Relaxed surfaces of Pt5Te6 (R-3m)

Miller indices refer to the conventional cell with roughly a = 4.0 Å, c = 113.0 Å. A slab's termination, or an adsorbate's site, needn't be the most stable one. Unless it was free, the lattice is the bulk crystal's, which may come from another functional.

A (0001) slab (10 Pt and 12 Te atoms), relaxed in r2SCAN+D4 with the first 15 atoms held:
22
Lattice="3.9866 0 0 -1.9933 3.4525 0 0 0 49.1931" pbc="T T F"
Te 0 2.302 13.749
Pt 1.993 1.151 15.136
Te 0 0 16.523
Te 0 2.302 19.218
Pt 1.993 1.151 20.439
Pt 0 0 21.913
Te 0 2.302 23.136
Te 1.993 1.151 25.948
Pt 0 0 27.168
Pt 0 2.302 28.644
Te 1.993 1.151 29.864
Te 0 0 32.676
Pt 0 2.302 33.899
Pt 1.993 1.151 35.373
Te 0 0 36.594
Te 0 0 7.136
Pt 0 2.302 8.357
Pt 1.993 1.151 9.831
Te 0 0 11.06
Te 0 2.302 39.284
Pt 1.993 1.151 40.666
Te 0 0 42.065

A (0001) slab (10 Pt and 12 Te atoms), relaxed in r2SCAN+D4 with the first 15 atoms held:
22
Lattice="3.9866 0 0 -1.9933 3.4525 0 0 0 49.1964" pbc="T T F"
Te 0 0 12.603
Pt 0 2.302 13.825
Pt 1.993 1.151 15.301
Te 0 0 16.523
Te 0 2.302 19.222
Pt 1.993 1.151 20.608
Te 0 0 21.995
Te 0 2.302 24.691
Pt 1.993 1.151 25.912
Pt 0 0 27.386
Te 0 2.302 28.609
Te 1.993 1.151 31.42
Pt 0 0 32.641
Pt 0 2.302 34.117
Te 1.993 1.151 35.337
Te 0 0 7.129
Pt 0 2.302 8.528
Te 1.993 1.151 9.908
Te 0 0 38.115
Pt 0 2.302 39.346
Pt 1.993 1.151 40.823
Te 0 0 42.045
